Relaxed structures from a DFT study of CH2CNC adsorbed on Al-terminated RuAl(100)

They can include metastable forms and reference structures, such as a clean host or a free molecule. Learned potentials proposed many of the starting structures, and made any amorphous part.

A slab (Al48C3H2NRu36), relaxed in rev-vdW-DF2 with the first 48 atoms held:
90
Lattice="10.7907 0 0 -4.1503 9.9606 0 0 0 27.5" pbc="T T F"
Al 0 0 6
Al 4.15 0.83 6
Al 8.3 1.66 6
Al 1.66 2.49 6
Al 5.81 3.32 6
Al -0.83 4.15 6
Al 3.32 4.98 6
Al 7.471 5.81 6
Al 0.83 6.64 6
Al 4.98 7.471 6
Al -1.66 8.3 6
Al 2.49 9.131 6
Ru 2.075 0.415 7.496
Ru 6.225 1.245 7.496
Ru -0.415 2.075 7.496
Ru 3.735 2.905 7.496
Ru 7.886 3.735 7.496
Ru 1.245 4.565 7.496
Ru 5.395 5.395 7.496
Ru -1.245 6.225 7.496
Ru 2.905 7.056 7.496
Ru 7.055 7.886 7.496
Ru 0.415 8.716 7.496
Ru 4.565 9.546 7.496
Al 0 0 8.993
Al 4.15 0.83 8.993
Al 8.3 1.66 8.993
Al 1.66 2.49 8.993
Al 5.81 3.32 8.993
Al -0.83 4.15 8.993
Al 3.32 4.98 8.993
Al 7.471 5.81 8.993
Al 0.83 6.64 8.993
Al 4.98 7.471 8.993
Al -1.66 8.3 8.993
Al 2.49 9.131 8.993
Ru 2.075 0.415 10.489
Ru 6.225 1.245 10.489
Ru -0.415 2.075 10.489
Ru 3.735 2.905 10.489
Ru 7.886 3.735 10.489
Ru 1.245 4.565 10.489
Ru 5.395 5.395 10.489
Ru -1.245 6.225 10.489
Ru 2.905 7.056 10.489
Ru 7.055 7.886 10.489
Ru 0.415 8.716 10.489
Ru 4.565 9.546 10.489
Al 0 0.011 11.965
Al 4.15 0.841 11.976
Al 8.304 1.653 11.961
Al 1.678 2.501 11.983
Al 5.797 3.318 11.986
Al -0.823 4.15 11.98
Al 3.305 4.97 11.987
Al 7.467 5.817 11.96
Al 0.835 6.633 11.973
Al 4.978 7.457 11.968
Al -1.657 8.296 11.966
Al 2.486 9.137 11.97
Ru 2.078 0.411 13.525
Ru 6.224 1.266 13.534
Ru -0.408 2.094 13.526
Ru 7.879 3.733 13.472
Ru 5.395 5.375 13.533
Ru -1.24 6.21 13.521
Ru 2.9 7.059 13.53
Ru 7.053 7.899 13.512
Ru 0.414 8.717 13.524
Ru 4.567 9.531 13.514
Ru 3.766 2.914 13.581
Ru 1.211 4.558 13.582
Al 8.312 1.658 14.746
Al 7.473 5.816 14.742
Al -0.006 0.018 14.784
Al 4.156 0.829 14.802
Al 1.673 2.482 14.805
Al 3.313 4.986 14.803
Al 0.821 6.646 14.804
Al 4.987 7.45 14.786
Al -1.662 8.283 14.784
Al 2.49 9.15 14.788
Al -0.882 4.141 14.945
Al 5.862 3.331 15.024
C 8.746 3.91 16.593
C 6.373 3.445 17.046
N 7.735 3.715 17.226
H 4.516 3.087 17.984
C 5.579 3.298 18.123
H 5.946 3.378 19.149

A slab (Al48C3H2NRu36), relaxed in rev-vdW-DF2 with the first 48 atoms held:
90
Lattice="10.7907 0 0 -4.1503 9.9606 0 0 0 27.5" pbc="T T F"
Al 0 0 6
Al 4.15 0.83 6
Al 8.3 1.66 6
Al 1.66 2.49 6
Al 5.81 3.32 6
Al -0.83 4.15 6
Al 3.32 4.98 6
Al 7.471 5.81 6
Al 0.83 6.64 6
Al 4.98 7.471 6
Al -1.66 8.3 6
Al 2.49 9.131 6
Ru 2.075 0.415 7.496
Ru 6.225 1.245 7.496
Ru -0.415 2.075 7.496
Ru 3.735 2.905 7.496
Ru 7.886 3.735 7.496
Ru 1.245 4.565 7.496
Ru 5.395 5.395 7.496
Ru -1.245 6.225 7.496
Ru 2.905 7.056 7.496
Ru 7.055 7.886 7.496
Ru 0.415 8.716 7.496
Ru 4.565 9.546 7.496
Al 0 0 8.993
Al 4.15 0.83 8.993
Al 8.3 1.66 8.993
Al 1.66 2.49 8.993
Al 5.81 3.32 8.993
Al -0.83 4.15 8.993
Al 3.32 4.98 8.993
Al 7.471 5.81 8.993
Al 0.83 6.64 8.993
Al 4.98 7.471 8.993
Al -1.66 8.3 8.993
Al 2.49 9.131 8.993
Ru 2.075 0.415 10.489
Ru 6.225 1.245 10.489
Ru -0.415 2.075 10.489
Ru 3.735 2.905 10.489
Ru 7.886 3.735 10.489
Ru 1.245 4.565 10.489
Ru 5.395 5.395 10.489
Ru -1.245 6.225 10.489
Ru 2.905 7.056 10.489
Ru 7.055 7.886 10.489
Ru 0.415 8.716 10.489
Ru 4.565 9.546 10.489
Al 4.148 0.831 11.967
Al 8.302 1.642 11.975
Al 1.66 2.49 11.966
Al 5.809 3.323 11.968
Al -0.828 4.149 11.964
Al 3.32 4.997 11.976
Al 7.471 5.81 11.966
Al 0.847 6.646 11.975
Al 4.98 7.471 11.991
Al -1.663 8.301 11.968
Al 2.491 9.13 11.986
Al 6.625 9.955 11.976
Ru 2.066 0.416 13.523
Ru 6.221 1.243 13.524
Ru -0.415 2.075 13.525
Ru 3.731 2.913 13.522
Ru 7.892 3.727 13.516
Ru 1.245 4.565 13.524
Ru 5.401 5.404 13.527
Ru -1.235 6.223 13.516
Ru 7.049 7.877 13.527
Ru 0.415 8.721 13.524
Ru 2.933 7.087 13.563
Ru 4.546 9.508 13.564
Al 4.143 0.835 14.787
Al 8.296 1.638 14.784
Al 1.66 2.49 14.796
Al 5.812 3.325 14.781
Al -0.831 4.15 14.794
Al 3.324 5.001 14.785
Al 7.482 5.803 14.779
Al 0.849 6.652 14.783
Al -1.664 8.297 14.781
Al 6.623 9.948 14.785
Al 2.43 9.171 14.929
Al 5.029 7.437 15.016
C 2.878 8.871 16.917
C 4.912 7.511 17.104
N 3.785 8.265 17.393
H 6.56 6.404 17.812
C 5.679 6.994 18.076
H 5.468 7.133 19.139

A slab (Al48C3H2NRu36), relaxed in rev-vdW-DF2 with the first 48 atoms held:
90
Lattice="10.7907 0 0 -4.1503 9.9606 0 0 0 27.5" pbc="T T F"
Al 0 0 6
Al 4.15 0.83 6
Al 8.3 1.66 6
Al 1.66 2.49 6
Al 5.81 3.32 6
Al -0.83 4.15 6
Al 3.32 4.98 6
Al 7.471 5.81 6
Al 0.83 6.64 6
Al 4.98 7.471 6
Al -1.66 8.3 6
Al 2.49 9.131 6
Ru 2.075 0.415 7.496
Ru 6.225 1.245 7.496
Ru -0.415 2.075 7.496
Ru 3.735 2.905 7.496
Ru 7.886 3.735 7.496
Ru 1.245 4.565 7.496
Ru 5.395 5.395 7.496
Ru -1.245 6.225 7.496
Ru 2.905 7.056 7.496
Ru 7.055 7.886 7.496
Ru 0.415 8.716 7.496
Ru 4.565 9.546 7.496
Al 0 0 8.993
Al 4.15 0.83 8.993
Al 8.3 1.66 8.993
Al 1.66 2.49 8.993
Al 5.81 3.32 8.993
Al -0.83 4.15 8.993
Al 3.32 4.98 8.993
Al 7.471 5.81 8.993
Al 0.83 6.64 8.993
Al 4.98 7.471 8.993
Al -1.66 8.3 8.993
Al 2.49 9.131 8.993
Ru 2.075 0.415 10.489
Ru 6.225 1.245 10.489
Ru -0.415 2.075 10.489
Ru 3.735 2.905 10.489
Ru 7.886 3.735 10.489
Ru 1.245 4.565 10.489
Ru 5.395 5.395 10.489
Ru -1.245 6.225 10.489
Ru 2.905 7.056 10.489
Ru 7.055 7.886 10.489
Ru 0.415 8.716 10.489
Ru 4.565 9.546 10.489
Al 4.168 0.839 11.979
Al 8.298 1.646 11.993
Al 1.67 2.497 11.981
Al 5.78 3.307 11.971
Al -0.823 4.154 11.981
Al 3.32 4.972 11.97
Al 7.465 5.817 11.956
Al 0.831 6.636 11.964
Al 4.977 7.481 11.969
Al -1.657 8.301 11.96
Al 2.502 9.143 11.978
Al 6.633 9.953 11.989
Ru 7.864 3.734 13.443
Ru 2.06 0.425 13.494
Ru -0.408 2.074 13.508
Ru 1.242 4.541 13.528
Ru 5.386 5.39 13.529
Ru -1.246 6.232 13.514
Ru 2.905 7.053 13.512
Ru 7.059 7.868 13.505
Ru 0.425 8.716 13.522
Ru 6.251 1.253 13.577
Ru 3.72 2.897 13.564
Ru 4.597 9.579 13.569
Al 4.13 0.817 14.788
Al 5.827 3.326 14.797
Al -0.868 4.22 14.849
Al 3.299 4.98 14.799
Al 7.476 5.792 14.767
Al 0.832 6.624 14.778
Al 4.981 7.475 14.776
Al -1.663 8.319 14.767
Al 2.513 9.124 14.792
Al 1.658 2.49 14.94
Al 8.306 1.684 14.991
Al 6.675 9.822 14.964
C -0.909 2.54 15.898
N 0.264 2.002 16.316
C 0.25 0.659 16.79
C 0.454 0.328 18.068
H -3.704 9.241 18.377
H 0.616 1.079 18.849

A slab (Al48C3H2NRu36), relaxed in rev-vdW-DF2 with the first 48 atoms held:
90
Lattice="10.7907 0 0 -4.1503 9.9606 0 0 0 27.5" pbc="T T F"
Al 0 0 6
Al 4.15 0.83 6
Al 8.3 1.66 6
Al 1.66 2.49 6
Al 5.81 3.32 6
Al -0.83 4.15 6
Al 3.32 4.98 6
Al 7.471 5.81 6
Al 0.83 6.64 6
Al 4.98 7.471 6
Al -1.66 8.3 6
Al 2.49 9.131 6
Ru 2.075 0.415 7.496
Ru 6.225 1.245 7.496
Ru -0.415 2.075 7.496
Ru 3.735 2.905 7.496
Ru 7.886 3.735 7.496
Ru 1.245 4.565 7.496
Ru 5.395 5.395 7.496
Ru -1.245 6.225 7.496
Ru 2.905 7.056 7.496
Ru 7.055 7.886 7.496
Ru 0.415 8.716 7.496
Ru 4.565 9.546 7.496
Al 0 0 8.993
Al 4.15 0.83 8.993
Al 8.3 1.66 8.993
Al 1.66 2.49 8.993
Al 5.81 3.32 8.993
Al -0.83 4.15 8.993
Al 3.32 4.98 8.993
Al 7.471 5.81 8.993
Al 0.83 6.64 8.993
Al 4.98 7.471 8.993
Al -1.66 8.3 8.993
Al 2.49 9.131 8.993
Ru 2.075 0.415 10.489
Ru 6.225 1.245 10.489
Ru -0.415 2.075 10.489
Ru 3.735 2.905 10.489
Ru 7.886 3.735 10.489
Ru 1.245 4.565 10.489
Ru 5.395 5.395 10.489
Ru -1.245 6.225 10.489
Ru 2.905 7.056 10.489
Ru 7.055 7.886 10.489
Ru 0.415 8.716 10.489
Ru 4.565 9.546 10.489
Al 4.143 0.831 11.96
Al 8.309 1.659 11.961
Al 1.671 2.497 11.968
Al 5.808 3.333 11.986
Al -0.837 4.151 11.97
Al 3.324 4.998 11.987
Al 7.46 5.806 11.976
Al 0.84 6.639 11.973
Al 4.977 7.45 11.983
Al -1.655 8.299 11.966
Al 2.493 9.123 11.98
Al 6.631 9.956 11.965
Ru 2.062 0.412 13.512
Ru 6.225 1.252 13.472
Ru -0.401 2.079 13.514
Ru 3.754 2.914 13.533
Ru 7.866 3.728 13.534
Ru 1.24 4.568 13.53
Ru -1.246 6.225 13.524
Ru 7.061 7.884 13.525
Ru 0.431 8.717 13.521
Ru 4.551 9.532 13.526
Ru 5.399 5.363 13.581
Ru 2.899 7.09 13.583
Al 4.146 0.826 14.743
Al 8.307 1.65 14.745
Al 1.682 2.492 14.787
Al -0.848 4.143 14.788
Al 3.313 4.984 14.803
Al 7.474 5.805 14.802
Al 0.821 6.647 14.804
Al 4.993 7.462 14.805
Al -1.645 8.309 14.784
Al 6.622 9.959 14.784
Al 2.479 9.181 14.945
Al 5.821 3.269 15.024
C 6.396 0.385 16.591
C 5.917 2.755 17.046
N 6.19 1.393 17.226
H 5.538 4.606 17.987
C 5.751 3.544 18.123
H 5.821 3.173 19.149

A slab (Al48C3H2NRu36), relaxed in rev-vdW-DF2 with the first 48 atoms held:
90
Lattice="10.7907 0 0 -4.1503 9.9606 0 0 0 27.5" pbc="T T F"
Al 0 0 6
Al 4.15 0.83 6
Al 8.3 1.66 6
Al 1.66 2.49 6
Al 5.81 3.32 6
Al -0.83 4.15 6
Al 3.32 4.98 6
Al 7.471 5.81 6
Al 0.83 6.64 6
Al 4.98 7.471 6
Al -1.66 8.3 6
Al 2.49 9.131 6
Ru 2.075 0.415 7.496
Ru 6.225 1.245 7.496
Ru -0.415 2.075 7.496
Ru 3.735 2.905 7.496
Ru 7.886 3.735 7.496
Ru 1.245 4.565 7.496
Ru 5.395 5.395 7.496
Ru -1.245 6.225 7.496
Ru 2.905 7.056 7.496
Ru 7.055 7.886 7.496
Ru 0.415 8.716 7.496
Ru 4.565 9.546 7.496
Al 0 0 8.993
Al 4.15 0.83 8.993
Al 8.3 1.66 8.993
Al 1.66 2.49 8.993
Al 5.81 3.32 8.993
Al -0.83 4.15 8.993
Al 3.32 4.98 8.993
Al 7.471 5.81 8.993
Al 0.83 6.64 8.993
Al 4.98 7.471 8.993
Al -1.66 8.3 8.993
Al 2.49 9.131 8.993
Ru 2.075 0.415 10.489
Ru 6.225 1.245 10.489
Ru -0.415 2.075 10.489
Ru 3.735 2.905 10.489
Ru 7.886 3.735 10.489
Ru 1.245 4.565 10.489
Ru 5.395 5.395 10.489
Ru -1.245 6.225 10.489
Ru 2.905 7.056 10.489
Ru 7.055 7.886 10.489
Ru 0.415 8.716 10.489
Ru 4.565 9.546 10.489
Al 0.002 0.013 11.968
Al 4.145 0.838 11.973
Al 8.304 1.654 11.96
Al 1.675 2.5 11.987
Al 5.803 3.32 11.98
Al -0.817 4.153 11.986
Al 3.302 4.97 11.983
Al 7.467 5.818 11.961
Al 0.83 6.629 11.976
Al 4.98 7.46 11.965
Al -1.656 8.294 11.97
Al 2.487 9.134 11.966
Ru 2.08 0.412 13.53
Ru 6.221 1.26 13.521
Ru -0.414 2.096 13.533
Ru 7.892 3.737 13.472
Ru 5.388 5.376 13.526
Ru -1.244 6.205 13.534
Ru 2.902 7.059 13.525
Ru 7.053 7.9 13.514
Ru 0.415 8.714 13.524
Ru 4.568 9.532 13.512
Ru 3.769 2.913 13.583
Ru 1.214 4.557 13.581
Al 8.298 1.655 14.743
Al 7.459 5.813 14.746
Al -0.007 0.021 14.787
Al 4.16 0.824 14.804
Al 1.667 2.485 14.803
Al 3.307 4.988 14.805
Al 0.824 6.642 14.802
Al 4.986 7.453 14.784
Al -1.66 8.281 14.788
Al 2.492 9.148 14.784
Al 5.862 3.329 14.945
Al -0.881 4.14 15.024
C 7.027 3.556 16.591
C -1.392 4.027 17.045
N 8.037 3.752 17.226
H 0.464 4.389 17.983
C -0.598 4.175 18.122
H -0.966 4.094 19.148
